Relaxed structures from a DFT study of Ge on Hf's site in HfSiO4 (I41/amd)

They can include metastable forms and reference structures, such as a clean host or a free molecule. Learned potentials proposed many of the starting structures, and made any amorphous part.

A periodic cell (GeHf29O120Si30, charge -2), relaxed in DD-r2SCAN (26.9% exact exchange):
180
Lattice="9.8282 3.2761 8.9057 3.2761 -9.8282 -8.9057 -3.2761 9.8282 -8.9057" pbc="T T T"
O -0.002 1.208 -15.923
Si -0.004 0.013 -14.847
O 1.2 -3.273 -14.426
O 1.204 0.007 -13.78
Hf 3.273 -0.005 -13.357
Si -0.002 3.264 -13.357
O 3.275 -2.066 -12.986
O 3.29 2.074 -12.934
O 0.003 2.065 -12.274
O -0.004 4.476 -12.29
Si 3.276 -3.276 -11.9
Hf 0.002 -0.006 -11.874
Si 3.279 3.287 -11.874
O 2.07 0.015 -11.47
O 4.48 0.011 -11.467
O -2.07 6.55 -11.443
O 1.982 -3.275 -10.979
O 4.569 -3.278 -10.98
O 2.067 3.309 -10.815
O 4.491 3.313 -10.814
Si 3.276 -6.6 -10.388
Si 3.275 0.048 -10.388
Hf 0.004 3.275 -10.395
Hf 6.552 3.276 -10.392
O 6.569 -1.193 -9.987
O 0.005 1.212 -9.965
O 6.543 1.213 -9.971
O -0.003 5.344 -9.971
O 3.274 -7.852 -9.376
O 3.277 1.3 -9.376
O 3.279 -5.47 -9.274
O 3.272 -1.082 -9.274
O 3.281 5.357 -9.314
Ge 3.275 -3.277 -8.906
Si 6.551 0.001 -8.907
Hf 3.278 3.29 -8.899
Hf 9.825 3.262 -8.899
Si 0 6.552 -8.905
O 5.47 -3.273 -8.536
O 1.212 3.282 -8.49
O 5.347 3.284 -8.488
O 7.756 3.268 -8.488
O 5.359 -6.569 -7.823
O 1.193 0.017 -7.823
O 5.358 0.018 -7.825
O 7.764 -0.006 -7.846
O 1.208 6.55 -7.84
O -1.209 6.554 -7.84
Hf 3.276 -6.512 -7.434
Si 6.599 -3.276 -7.423
Hf 3.275 -0.04 -7.434
Si 0.005 3.272 -7.424
Si 6.552 3.276 -7.419
Hf 3.277 6.557 -7.415
O 3.277 2.068 -7.017
O 9.823 2.066 -6.994
O 3.28 4.486 -6.994
O 3.274 -4.57 -6.831
O 3.277 -1.982 -6.83
O -0.007 2.069 -6.352
O 6.564 2.07 -6.351
O 0.001 4.483 -6.367
O 6.54 4.481 -6.351
O -0.002 8.621 -6.367
O 6.562 -4.481 -6.343
O 6.567 -2.07 -6.341
Hf 6.544 -6.548 -5.934
Si 3.276 -3.276 -5.911
Hf 0.007 -0.004 -5.934
Hf 6.546 -0.002 -5.936
Si 3.279 3.263 -5.941
Hf 0 6.552 -5.934
Hf 6.557 6.554 -5.936
O 4.497 -6.599 -5.494
O 2.054 0.047 -5.494
O 4.5 0.049 -5.492
O 8.617 -0.004 -5.536
O 2.075 6.549 -5.52
O 8.603 6.503 -5.493
O 4.486 6.556 -5.536
O 8.626 -3.29 -4.877
O 2.071 3.269 -4.875
O 4.487 3.254 -4.873
O 8.617 3.298 -4.873
O 2.063 9.828 -4.865
O 2.065 -3.277 -4.824
O 4.486 -3.276 -4.824
Hf 6.547 -3.274 -4.454
Si 3.277 0.012 -4.451
Si 9.816 0.001 -4.453
Hf 0.002 3.281 -4.451
Hf 6.552 3.276 -4.452
Si 3.288 6.551 -4.453
O 0 5.341 -4.08
O 6.551 -5.34 -4.04
O 6.559 -1.205 -4.03
O -0.015 1.202 -4.028
O 6.574 1.211 -4.031
O 6.53 5.341 -4.031
O 6.545 7.757 -4.03
O 9.837 -5.345 -3.386
O 3.279 -1.2 -3.385
O 9.781 -1.221 -3.41
O 3.272 1.21 -3.368
O 9.779 1.224 -3.412
O 3.324 5.327 -3.412
O 3.322 7.773 -3.41
Hf 3.276 -3.276 -2.971
Hf 9.832 -3.268 -2.971
Si 6.565 0.003 -2.963
Hf 3.274 3.282 -2.969
Si 6.539 6.548 -2.963
Hf 3.272 9.82 -2.971
O 7.758 -3.283 -2.553
O 11.899 -3.287 -2.562
O 1.205 3.261 -2.564
O 5.346 3.264 -2.553
O 7.757 3.288 -2.553
O 5.345 9.835 -2.553
O 5.345 -3.274 -2.538
O 1.208 -0.033 -1.909
O 5.341 0.005 -1.911
O 7.759 0.001 -1.888
O 7.762 6.547 -1.911
O 5.344 6.551 -1.888
Si 6.556 -3.271 -1.481
Hf 3.271 0.001 -1.49
Hf 9.868 0 -1.471
Si 6.552 3.276 -1.485
Hf 3.236 6.552 -1.471
Si 6.548 9.823 -1.481
O 9.837 -4.489 -1.065
O 3.278 -2.068 -1.065
O 9.81 -2.083 -1.081
O 3.27 2.063 -1.059
O 9.81 2.083 -1.08
O 3.294 4.469 -1.08
O 6.546 -2.064 -0.415
O 6.544 2.072 -0.417
O 6.56 4.48 -0.417
O 6.557 8.616 -0.415
O 6.546 11.024 -0.408
Si 9.829 -3.277 -0.001
Hf 6.538 0.003 -0.006
Si 3.276 3.277 0.002
Si 9.827 3.275 0.002
Hf 6.566 6.549 -0.006
O 2.064 -0.006 0.416
O 4.471 0.005 0.409
O 10.91 -0.004 0.369
O 8.632 6.546 0.409
O 8.528 0.002 0.471
O 4.575 6.55 0.472
O 8.615 -3.271 1.06
O 11.021 -3.294 1.081
O 4.489 3.285 1.066
O 8.615 3.267 1.066
Si 3.27 0.004 1.482
Si 9.78 -0.001 1.483
Hf 6.552 3.276 1.487
Hf 6.55 9.823 1.491
O 6.519 -1.209 1.91
O 6.515 1.215 1.909
O 6.588 5.337 1.909
O 6.584 7.761 1.91
O 9.812 -1.206 2.565
O 3.282 1.207 2.554
O 9.817 1.204 2.562
Si 6.54 0.003 2.969
Si 6.563 6.548 2.969
O 5.344 3.285 3.387
O 7.759 3.267 3.387
O 7.754 0.014 4.029
O 7.764 6.552 4.041
Hf 9.833 -0.003 4.452
Si 6.552 3.276 4.453
O 9.828 2.063 4.866
O 6.542 2.068 5.52
Si 9.824 3.265 5.937
O 8.613 3.239 6.998

A periodic cell (GeHf29O120Si30, charge +1, net moment 1 μB), relaxed in r2SCAN:
180
Lattice="9.8719 3.2906 8.956 3.2906 -9.8719 -8.956 -3.2906 9.8719 -8.956" pbc="T T T"
O 0.003 1.229 -16.014
Si 0.001 0.01 -14.931
O 1.208 -3.289 -14.518
O 1.215 0.013 -13.851
Hf 3.291 -0.005 -13.443
Si 0.002 3.288 -13.419
O 3.289 -2.078 -13.088
O 3.289 2.055 -13.007
O 0 2.07 -12.348
O 0 4.501 -12.341
Si 3.289 -3.292 -12.022
Hf 0.001 -0.005 -11.938
Si 3.289 3.268 -11.934
O 2.076 -0.11 -11.511
O 4.498 -0.105 -11.512
O -2.088 6.588 -11.501
O 2.007 -3.296 -11.063
O 4.571 -3.289 -11.063
O 2.077 3.255 -10.854
O 4.499 3.254 -10.852
Si 3.291 -6.401 -10.425
Si 3.286 -0.183 -10.425
Hf -0.013 3.277 -10.442
Hf 6.579 3.29 -10.441
O 6.566 -1.223 -10.031
O 0 1.198 -10.033
O 6.569 1.209 -10.031
O -0.002 5.361 -10.021
O 3.291 -7.643 -9.362
O 3.286 1.059 -9.361
O 3.301 5.337 -9.367
O 3.29 -5.148 -9.335
O 3.288 -1.437 -9.337
Hf 3.293 -9.827 -8.967
Si 6.567 -0.007 -8.955
Hf 3.285 3.243 -8.967
Si -0.002 6.58 -8.953
O 1.378 -3.291 -8.555
Ge 3.289 -3.292 -8.571
O 5.199 -3.292 -8.555
O 1.204 3.26 -8.548
O 5.362 3.275 -8.538
O 7.796 3.305 -8.538
O 5.361 -6.557 -7.877
O 1.216 -0.026 -7.877
O 5.352 -0.021 -7.877
O 7.78 0 -7.878
O -1.222 6.582 -7.886
O 1.218 6.579 -7.886
Si 6.464 -3.292 -7.467
Si -0.014 3.274 -7.473
Si 6.579 3.29 -7.462
Hf 3.301 6.564 -7.471
Hf 3.294 -6.577 -7.444
Hf 3.284 -0.006 -7.444
O 3.284 2.06 -7.058
O 9.875 2.094 -7.057
O 3.283 4.485 -7.057
O 3.29 -4.477 -6.997
O 3.287 -2.107 -6.997
O 6.507 -4.504 -6.389
O 6.503 -2.08 -6.392
O -0.006 2.065 -6.39
O 6.576 2.073 -6.387
O -0.007 4.495 -6.411
O 6.583 4.506 -6.387
O 0.003 8.666 -6.411
Hf 6.582 -6.582 -5.968
Hf 6.571 -0.002 -5.97
Si 3.286 3.279 -5.975
Hf -0.002 6.58 -6.012
Hf 6.588 6.581 -5.97
Si 3.289 -3.292 -5.873
O 8.647 -0.002 -5.567
O 2.079 6.578 -5.561
O 4.511 6.58 -5.567
O 4.504 -6.579 -5.544
O 2.073 -0.004 -5.544
O 4.495 -0.006 -5.545
O 8.663 6.585 -5.545
O 8.642 -3.294 -4.9
O 2.072 3.276 -4.895
O 4.501 3.279 -4.9
O 8.657 3.3 -4.9
O 2.083 9.875 -4.898
O 2.07 -3.291 -4.834
O 4.507 -3.292 -4.834
Hf 6.585 -3.297 -4.458
Si 3.285 0 -4.463
Si 9.86 -0.001 -4.494
Hf -0.004 3.293 -4.487
Hf 6.579 3.29 -4.476
Si 3.298 6.582 -4.494
O 6.591 -1.22 -4.057
O -0.002 1.234 -4.051
O 6.583 1.21 -4.057
O -0.002 5.366 -4.132
O 6.575 5.37 -4.057
O 6.568 7.8 -4.057
O 6.587 -5.382 -4.05
O 9.87 -5.368 -3.397
O 3.287 -1.213 -3.385
O 9.84 -1.219 -3.418
O 3.286 1.218 -3.392
O 9.837 1.214 -3.418
O 3.32 5.366 -3.417
O 3.32 7.799 -3.419
Hf 9.879 -3.295 -2.981
Si -0.002 0.02 -2.978
Si 6.586 -0.005 -2.981
Hf 3.286 3.293 -2.982
Si 6.572 6.584 -2.981
Hf 3.28 9.874 -2.981
Hf 3.289 -3.292 -2.935
O 7.804 -3.301 -2.563
O 11.952 -3.188 -2.555
O 5.363 3.291 -2.568
O 7.795 3.288 -2.568
O 1.21 3.398 -2.555
O 5.354 9.881 -2.563
O 5.374 -3.3 -2.545
O 1.21 0.033 -1.898
O 5.378 -0.007 -1.899
O 7.802 -0.006 -1.897
O 5.356 6.585 -1.897
O 7.78 6.586 -1.899
Si 6.595 -3.311 -1.48
Hf 3.3 0.012 -1.486
Hf 9.872 -0.004 -1.516
Si 6.579 3.29 -1.492
Hf 3.286 6.583 -1.516
Si 6.564 9.89 -1.48
O 9.88 -4.501 -1.075
O 3.289 -2.072 -1.065
O 9.883 -2.07 -1.075
O 3.286 2.091 -1.077
O 9.876 2.059 -1.074
O 3.283 4.52 -1.074
O 6.604 -2.091 -0.406
O 6.591 2.073 -0.415
O 6.567 4.506 -0.414
O 6.554 8.671 -0.406
O 6.567 11.114 -0.411
Si 9.883 -3.285 0.001
Hf 6.611 -0.006 0.01
Si 3.286 3.304 0.001
Si 9.872 3.275 0.001
Hf 6.548 6.585 0.01
O 2.083 0.029 0.408
O 4.523 0.012 0.412
O 8.773 -0.003 0.407
O 4.385 6.583 0.407
O 8.635 6.567 0.412
O 8.669 -3.293 1.078
O 11.098 -3.272 1.079
O 4.5 3.295 1.079
O 8.659 3.284 1.079
Si 3.301 0.015 1.483
Si 9.986 -0.001 1.489
Hf 6.579 3.29 1.49
Hf 6.567 9.887 1.485
O 6.604 -1.216 1.902
O 6.606 1.208 1.901
O 6.553 5.371 1.901
O 6.555 7.795 1.902
O 9.946 -1.213 2.564
O 3.293 1.224 2.566
O 9.942 1.211 2.567
Si 6.592 -0.003 2.982
Hf 9.867 3.289 2.988
Si 6.566 6.583 2.982
O 5.365 3.288 3.403
O 7.794 3.291 3.403
O 7.807 0.002 4.056
O 7.785 6.576 4.058
Hf 9.864 0.005 4.498
Si 6.579 3.29 4.481
O 9.863 2.089 4.906
O 6.58 2.075 5.559
O 8.659 3.325 7.06

A periodic cell (GeHf29O120Si30), relaxed in r2SCAN:
180
Lattice="9.8719 3.2906 8.956 3.2906 -9.8719 -8.956 -3.2906 9.8719 -8.956" pbc="T T T"
O 0.007 1.232 -16.015
Si 0.003 0.016 -14.931
O 1.199 -3.289 -14.522
O 1.216 0.015 -13.851
Hf 3.294 -0.026 -13.437
Si 0.001 3.288 -13.419
O 3.29 -2.083 -13.066
O 3.289 2.051 -13.008
O -0.001 2.071 -12.348
O 0 4.502 -12.341
Si 3.29 -3.291 -11.96
Hf 0.003 -0.011 -11.94
Si 3.286 3.263 -11.934
O 2.077 -0.096 -11.509
O 4.501 -0.092 -11.511
O -2.083 6.59 -11.504
O 2.012 -3.292 -11.004
O 4.568 -3.29 -11.004
O 2.074 3.255 -10.853
O 4.498 3.254 -10.852
Si 3.291 -6.414 -10.427
Si 3.289 -0.167 -10.427
Hf -0.019 3.28 -10.441
Hf 6.581 3.291 -10.444
O 6.568 -1.217 -10.036
O -0.002 1.204 -10.03
O 6.573 1.213 -10.03
O -0.002 5.364 -10.02
O 3.293 -7.656 -9.363
O 3.287 1.075 -9.363
O 3.297 5.336 -9.368
O 3.29 -5.179 -9.323
O 3.29 -1.403 -9.323
Hf 3.298 -9.825 -8.964
Si 6.57 -0.006 -8.958
Hf 3.282 3.244 -8.964
Si -0.001 6.581 -8.945
Ge 3.29 -3.291 -8.655
O 1.378 -3.289 -8.542
O 5.202 -3.292 -8.542
O 1.2 3.268 -8.545
O 5.363 3.275 -8.539
O 7.798 3.306 -8.539
O 5.365 -6.564 -7.875
O 1.215 -0.017 -7.875
O 5.357 -0.016 -7.877
O 7.784 0 -7.882
O -1.221 6.584 -7.88
O 1.22 6.578 -7.88
Si 6.465 -3.294 -7.465
Si -0.021 3.281 -7.471
Si 6.581 3.29 -7.463
Hf 3.298 6.566 -7.464
Hf 3.294 -6.564 -7.449
Hf 3.286 -0.017 -7.449
O 3.282 2.058 -7.059
O 9.876 2.098 -7.056
O 3.286 4.483 -7.056
O 3.291 -4.479 -7.01
O 3.289 -2.102 -7.01
O 6.511 -4.507 -6.385
O 6.508 -2.082 -6.387
O -0.01 2.07 -6.391
O 6.58 2.074 -6.389
O -0.009 4.5 -6.403
O 6.582 4.507 -6.389
O 0.008 8.663 -6.403
Hf 6.582 -6.587 -5.965
Hf -0.001 0.006 -5.965
Hf 6.576 -0.003 -5.971
Si 3.287 3.275 -5.975
Hf -0.001 6.581 -5.972
Hf 6.586 6.584 -5.971
Si 3.29 -3.291 -5.897
O 8.646 0.002 -5.576
O 2.09 6.579 -5.566
O 4.515 6.579 -5.576
O 4.504 -6.579 -5.543
O 2.076 -0.002 -5.543
O 4.499 -0.006 -5.545
O 8.662 6.587 -5.545
O 8.639 -3.303 -4.902
O 2.073 3.275 -4.895
O 4.505 3.271 -4.904
O 8.656 3.31 -4.904
O 2.088 9.877 -4.9
O 2.076 -3.289 -4.844
O 4.505 -3.292 -4.844
Hf 6.584 -3.299 -4.462
Si 3.289 0.002 -4.463
Si 9.855 -0.001 -4.492
Hf -0.005 3.317 -4.481
Hf 6.581 3.291 -4.477
Si 3.307 6.582 -4.492
O 6.595 -1.221 -4.056
O 0.001 1.24 -4.052
O 6.59 1.209 -4.059
O -0.001 5.374 -4.11
O 6.572 5.372 -4.059
O 6.567 7.802 -4.056
O 6.583 -5.385 -4.048
O 9.869 -5.367 -3.397
O 3.29 -1.212 -3.385
O 9.822 -1.224 -3.43
O 3.291 1.219 -3.392
O 9.824 1.221 -3.429
O 3.338 5.36 -3.429
O 3.339 7.805 -3.43
Hf 9.877 -3.284 -2.984
Si 0.003 0.027 -2.978
Si 6.6 -0.004 -2.978
Hf 3.287 3.301 -2.984
Si 6.562 6.585 -2.978
Hf 3.285 9.865 -2.984
Hf 3.29 -3.291 -2.943
O 7.802 -3.307 -2.563
O 11.951 -3.199 -2.555
O 5.366 3.287 -2.57
O 7.796 3.294 -2.57
O 1.212 3.387 -2.553
O 5.36 9.888 -2.563
O 5.373 -3.3 -2.548
O 1.215 0.036 -1.897
O 5.384 -0.006 -1.902
O 7.81 -0.005 -1.894
O 5.351 6.586 -1.894
O 7.778 6.587 -1.902
Si 6.593 -3.312 -1.48
Hf 3.309 0.011 -1.485
Hf 9.93 -0.002 -1.53
Si 6.581 3.29 -1.493
Hf 3.232 6.583 -1.53
Si 6.569 9.893 -1.48
O 9.879 -4.504 -1.074
O 3.292 -2.074 -1.064
O 9.884 -2.074 -1.08
O 3.291 2.087 -1.074
O 9.878 2.067 -1.077
O 3.283 4.514 -1.077
O 6.602 -2.093 -0.408
O 6.593 2.075 -0.416
O 6.568 4.506 -0.416
O 6.559 8.674 -0.407
O 6.573 11.117 -0.412
Si 9.882 -3.285 -0.002
Hf 6.633 -0.007 0.002
Si 3.289 3.302 0.001
Si 9.873 3.279 0.001
Hf 6.528 6.588 0.002
O 2.09 0.023 0.411
O 4.532 0.006 0.413
O 8.777 0 0.411
O 4.384 6.581 0.411
O 8.63 6.575 0.413
O 8.669 -3.291 1.074
O 11.095 -3.275 1.079
O 4.503 3.295 1.079
O 8.659 3.286 1.079
Si 3.311 0.01 1.485
Si 9.987 0.003 1.491
Hf 6.581 3.291 1.489
Hf 6.573 9.887 1.492
O 6.613 -1.213 1.902
O 6.61 1.212 1.9
O 6.552 5.369 1.9
O 6.549 7.794 1.902
O 9.944 -1.209 2.569
O 3.3 1.22 2.565
O 9.941 1.216 2.571
Si 6.597 0 2.981
Si 6.564 6.581 2.981
O 5.366 3.287 3.404
O 7.795 3.294 3.404
O 7.813 0.012 4.054
O 7.783 6.576 4.057
Hf 9.868 0.008 4.494
Si 6.581 3.29 4.482
O 9.869 2.094 4.908
O 6.583 2.076 5.559
O 8.663 3.327 7.06

A periodic cell (GeHf29O120Si30, charge -2), relaxed in r2SCAN:
180
Lattice="9.8719 3.2906 8.956 3.2906 -9.8719 -8.956 -3.2906 9.8719 -8.956" pbc="T T T"
O -0.002 1.216 -16.015
Si -0.004 0.014 -14.931
O 1.208 -3.287 -14.509
O 1.212 0.008 -13.857
Hf 3.287 -0.005 -13.432
Si -0.002 3.278 -13.432
O 3.29 -2.073 -13.06
O 3.304 2.08 -13.008
O -0.004 4.499 -12.358
O 0.004 2.073 -12.341
Si 3.29 -3.291 -11.966
Hf 0.002 -0.006 -11.942
Si 3.294 3.302 -11.941
O 2.077 0.013 -11.536
O 4.502 0.008 -11.534
O -2.077 6.58 -11.51
O 1.989 -3.29 -11.038
O 4.591 -3.292 -11.038
O 2.074 3.324 -10.874
O 4.513 3.328 -10.873
Hf 0.004 3.289 -10.454
Hf 6.581 3.29 -10.45
Si 3.291 -6.628 -10.446
Si 3.289 0.047 -10.446
O 6.598 -1.201 -10.045
O 0.006 1.22 -10.023
O 6.571 1.22 -10.029
O -0.003 5.365 -10.029
O 3.288 -7.889 -9.428
O 3.292 1.308 -9.429
O 3.296 5.378 -9.365
O 3.294 -5.491 -9.323
O 3.286 -1.09 -9.323
Ge 3.29 -3.291 -8.956
Si 6.58 0.001 -8.957
Si 0 6.581 -8.956
Hf 3.293 3.304 -8.949
Hf 9.869 3.277 -8.949
O 5.491 -3.287 -8.588
O 1.219 3.296 -8.539
O 5.369 3.299 -8.538
O 7.793 3.282 -8.538
O 5.38 -6.599 -7.866
O 1.2 0.017 -7.866
O 5.38 0.018 -7.867
O 7.801 -0.006 -7.888
O -1.216 6.584 -7.882
O 1.215 6.579 -7.882
Hf 3.29 -6.541 -7.476
Si 6.628 -3.29 -7.465
Hf 3.29 -0.041 -7.476
Si 0.005 3.287 -7.466
Si 6.581 3.29 -7.461
Hf 3.292 6.586 -7.457
O 3.291 2.075 -7.059
O 9.867 2.073 -7.035
O 3.295 4.508 -7.035
O 3.289 -4.592 -6.873
O 3.291 -1.989 -6.873
O 6.589 -4.503 -6.378
O 6.594 -2.078 -6.375
O -0.008 2.076 -6.386
O 6.593 2.078 -6.386
O 0.001 4.505 -6.401
O 6.568 4.503 -6.386
O -0.002 8.657 -6.401
Hf 6.573 -6.577 -5.967
Hf 0.008 -0.004 -5.967
Hf 6.575 -0.002 -5.97
Si 3.294 3.277 -5.975
Hf 0 6.581 -5.968
Hf 6.587 6.583 -5.969
Si 3.29 -3.291 -5.945
O 8.654 -0.004 -5.57
O 2.082 6.578 -5.553
O 4.508 6.585 -5.57
O 4.519 -6.628 -5.527
O 2.061 0.047 -5.527
O 4.523 0.049 -5.525
O 8.639 6.532 -5.525
O 2.072 -3.291 -4.851
O 4.508 -3.29 -4.851
O 8.661 -3.305 -4.903
O 2.078 3.283 -4.9
O 4.509 3.267 -4.899
O 8.653 3.314 -4.899
O 2.07 9.872 -4.89
Hf 6.576 -3.288 -4.479
Si 3.291 0.012 -4.476
Si 9.859 0.001 -4.479
Hf 0.002 3.296 -4.476
Hf 6.581 3.29 -4.478
Si 3.302 6.58 -4.479
O 6.581 -5.362 -4.065
O 6.589 -1.212 -4.055
O -0.015 1.21 -4.052
O 6.604 1.219 -4.056
O 0 5.363 -4.104
O 6.558 5.362 -4.056
O 6.573 7.793 -4.055
O 9.881 -5.366 -3.403
O 3.293 -1.208 -3.402
O 9.825 -1.229 -3.428
O 3.286 1.218 -3.385
O 9.823 1.232 -3.43
O 3.339 5.349 -3.43
O 3.337 7.81 -3.428
Hf 3.29 -3.291 -2.987
Hf 9.875 -3.283 -2.988
Si 6.595 0.003 -2.98
Hf 3.288 3.296 -2.986
Si 6.567 6.578 -2.98
Hf 3.286 9.864 -2.988
O 5.366 -3.289 -2.554
O 7.795 -3.298 -2.57
O 11.95 -3.299 -2.577
O 1.213 3.277 -2.58
O 5.368 3.278 -2.57
O 7.794 3.303 -2.57
O 5.367 9.879 -2.57
O 1.216 -0.033 -1.918
O 5.363 0.005 -1.92
O 7.796 0.001 -1.896
O 5.365 6.58 -1.896
O 7.799 6.576 -1.92
Si 6.585 -3.285 -1.489
Hf 3.286 0.001 -1.498
Hf 9.912 0 -1.479
Si 6.581 3.29 -1.494
Hf 3.249 6.581 -1.479
Si 6.577 9.866 -1.489
O 9.881 -4.511 -1.073
O 3.293 -2.075 -1.073
O 9.854 -2.09 -1.089
O 3.284 2.07 -1.067
O 9.854 2.09 -1.088
O 3.308 4.491 -1.088
O 6.575 -2.071 -0.416
O 6.573 2.079 -0.418
O 6.589 4.502 -0.418
O 6.587 8.652 -0.416
O 6.575 11.075 -0.409
Si 9.872 -3.291 -0.001
Hf 6.567 0.003 -0.006
Si 3.291 3.291 0.002
Si 9.871 3.29 0.002
Hf 6.595 6.578 -0.006
O 2.071 -0.006 0.417
O 4.493 0.005 0.41
O 10.961 -0.004 0.368
O 8.669 6.576 0.41
O 8.564 0.002 0.473
O 4.598 6.579 0.473
O 8.651 -3.285 1.068
O 11.072 -3.309 1.089
O 4.511 3.3 1.074
O 8.651 3.281 1.074
Si 3.285 0.004 1.49
Si 9.824 -0.001 1.491
Hf 6.581 3.291 1.495
Hf 6.579 9.867 1.499
O 6.548 -1.217 1.919
O 6.543 1.223 1.918
O 6.618 5.358 1.918
O 6.614 7.798 1.919
O 9.858 -1.213 2.581
O 3.297 1.214 2.57
O 9.863 1.212 2.578
Si 6.569 0.003 2.986
Si 6.592 6.578 2.986
O 5.366 3.3 3.404
O 7.796 3.28 3.404
O 7.791 0.014 4.053
O 7.801 6.581 4.066
Hf 9.877 -0.003 4.477
Si 6.581 3.29 4.478
O 9.872 2.071 4.891
O 6.571 2.075 5.553
Si 9.868 3.279 5.971
O 8.649 3.253 7.039

A periodic cell (GeHf29O120Si30, charge +1, net moment 1 μB), relaxed in HSEsol:
180
Lattice="9.8199 3.2733 8.8908 3.2733 -9.8199 -8.8908 -3.2733 9.8199 -8.8908" pbc="T T T"
O 0.003 1.224 -15.902
Si 0.001 0.013 -14.821
O 1.195 -3.27 -14.424
O 1.207 0.018 -13.745
Hf 3.272 -0.006 -13.343
Si 0.003 3.27 -13.322
O 3.259 -2.07 -12.99
O 3.275 2.046 -12.92
O 0.002 2.06 -12.254
O 0.003 4.476 -12.249
Si 3.195 -3.286 -11.952
Si 3.275 3.253 -11.851
O 2.067 -0.105 -11.431
O 4.474 -0.112 -11.433
O -2.078 6.552 -11.421
O 2.058 -3.271 -10.873
O 2.071 3.239 -10.773
O 4.476 3.238 -10.77
Hf -0.004 3.257 -10.368
Hf 6.546 3.278 -10.365
Si 3.27 -6.369 -10.346
Si 3.27 -0.186 -10.35
O 6.525 -1.215 -9.958
O 0.001 1.19 -9.963
O 6.533 1.203 -9.964
O -0.001 5.331 -9.954
O 3.271 -7.606 -9.288
O 3.275 -5.128 -9.255
O 3.297 -1.447 -9.283
O 3.269 1.047 -9.287
O 3.283 5.309 -9.296
Hf 3.277 -9.773 -8.899
Si 6.53 -0.001 -8.889
Hf 3.27 3.225 -8.902
Si -0.002 6.543 -8.891
O 1.359 -3.275 -8.472
Ge 3.232 -3.283 -8.521
O 5.155 -3.274 -8.533
O 1.201 3.238 -8.491
O 5.335 3.259 -8.48
O 7.754 3.286 -8.479
O 5.335 -6.524 -7.819
O 1.214 -0.033 -7.816
O 5.323 -0.014 -7.814
O 7.736 0.002 -7.817
O -1.216 6.546 -7.827
O 1.209 6.543 -7.827
Hf 3.277 -6.539 -7.39
Si 6.404 -3.273 -7.426
Hf 3.27 -0.008 -7.386
Si -0.007 3.255 -7.417
Si 6.544 3.273 -7.406
Hf 3.281 6.531 -7.416
O 3.271 -4.449 -6.954
O 3.266 -2.097 -6.96
O 3.271 2.05 -7.005
O 9.824 2.087 -7.01
O 3.258 4.461 -7.01
O 6.453 -4.477 -6.35
O 6.447 -2.07 -6.352
O 0 4.469 -6.36
O 0.002 8.623 -6.357
O -0.003 2.053 -6.338
O 6.534 2.065 -6.333
O 6.547 4.481 -6.334
Hf -0.008 6.549 -5.975
Hf 6.547 -6.546 -5.928
Hf 6.537 -0.003 -5.926
Si 3.265 3.265 -5.929
Hf 6.551 6.546 -5.924
Si 3.268 -3.271 -5.835
O 4.479 -6.545 -5.511
O 2.064 -0.004 -5.507
O 4.47 -0.007 -5.508
O 8.601 -0.001 -5.534
O 4.482 6.528 -5.519
O 2.063 6.569 -5.533
O 8.618 6.552 -5.508
O 8.593 -3.275 -4.864
O 2.059 3.256 -4.851
O 8.612 3.284 -4.86
O 2.072 9.824 -4.858
O 2.057 -3.271 -4.797
O 4.477 -3.271 -4.796
O 4.468 3.285 -4.848
Si 9.806 -0.001 -4.461
Hf -0.009 3.267 -4.453
Si 3.266 6.577 -4.464
Hf 6.546 -3.279 -4.432
Si 3.268 -0.001 -4.429
Hf 6.546 3.271 -4.443
O -0.026 5.334 -4.116
O 6.553 -5.353 -4.03
O 6.561 -1.212 -4.037
O -0.002 1.222 -4.026
O 6.548 1.203 -4.031
O 6.548 5.341 -4.031
O 6.536 7.757 -4.028
O 9.818 -5.335 -3.367
O 3.27 -1.205 -3.354
O 9.801 -1.209 -3.389
O 3.271 1.211 -3.362
O 9.798 1.206 -3.389
O 3.221 5.367 -3.373
O 3.323 7.77 -3.381
Hf 9.823 -3.269 -2.958
Si 0.001 0.018 -2.954
Si 6.562 -0.006 -2.958
Hf 3.262 3.266 -2.957
Hf 9.822 3.264 -2.961
Si 6.556 6.548 -2.96
Hf 3.264 9.832 -2.963
Hf 3.271 -3.276 -2.918
O 7.76 -3.284 -2.551
O 5.332 3.286 -2.553
O 7.751 3.271 -2.555
O 5.346 -3.283 -2.535
O 11.888 -3.172 -2.54
O 1.2 3.376 -2.538
O 5.326 9.83 -2.545
O 1.316 6.406 -2.175
O 1.206 0.033 -1.878
O 5.358 -0.009 -1.882
O 7.771 -0.007 -1.88
O 5.344 6.54 -1.879
O 7.748 6.553 -1.876
Si 6.559 -3.294 -1.471
Hf 3.288 0.008 -1.473
Hf 9.855 -0.002 -1.509
Si 6.543 3.275 -1.481
Hf 3.329 6.561 -1.492
Si 6.53 9.838 -1.466
O 9.826 -4.474 -1.069
O 3.272 -2.064 -1.064
O 9.833 -2.058 -1.07
O 9.828 2.05 -1.072
O 3.27 2.083 -1.076
O 3.278 4.499 -1.073
O 6.568 -2.084 -0.398
O 6.554 2.066 -0.409
O 6.536 4.485 -0.406
O 6.517 8.623 -0.399
O 6.534 11.054 -0.402
Si 9.829 -3.266 0.004
Hf 6.587 -0.006 0.004
Si 3.272 3.289 0
Si 9.823 3.257 0.002
Hf 6.53 6.551 0.02
O 2.077 0.029 0.401
O 4.502 0.01 0.404
O 8.725 -0.001 0.398
O 8.597 6.532 0.407
O 4.359 6.552 0.405
O 8.623 -3.274 1.08
O 11.036 -3.251 1.08
O 4.477 3.28 1.076
O 8.617 3.266 1.077
Si 3.288 0.016 1.472
Si 9.918 -0.002 1.487
Hf 6.547 3.271 1.479
Hf 6.531 9.837 1.478
O 6.578 -1.208 1.887
O 6.571 1.203 1.881
O 6.521 5.345 1.882
O 6.524 7.753 1.884
O 9.878 -1.206 2.56
O 3.278 1.217 2.551
O 9.879 1.203 2.56
Si 6.558 0 2.96
Hf 9.815 3.268 2.968
Si 6.53 6.548 2.962
O 5.339 3.277 3.372
O 7.752 3.277 3.374
O 7.762 0.012 4.035
O 7.742 6.537 4.034
Si 6.545 3.28 4.448
Hf 9.809 0.006 4.467
O 9.812 2.078 4.869
O 6.545 2.072 5.523
O 8.617 3.307 7.015
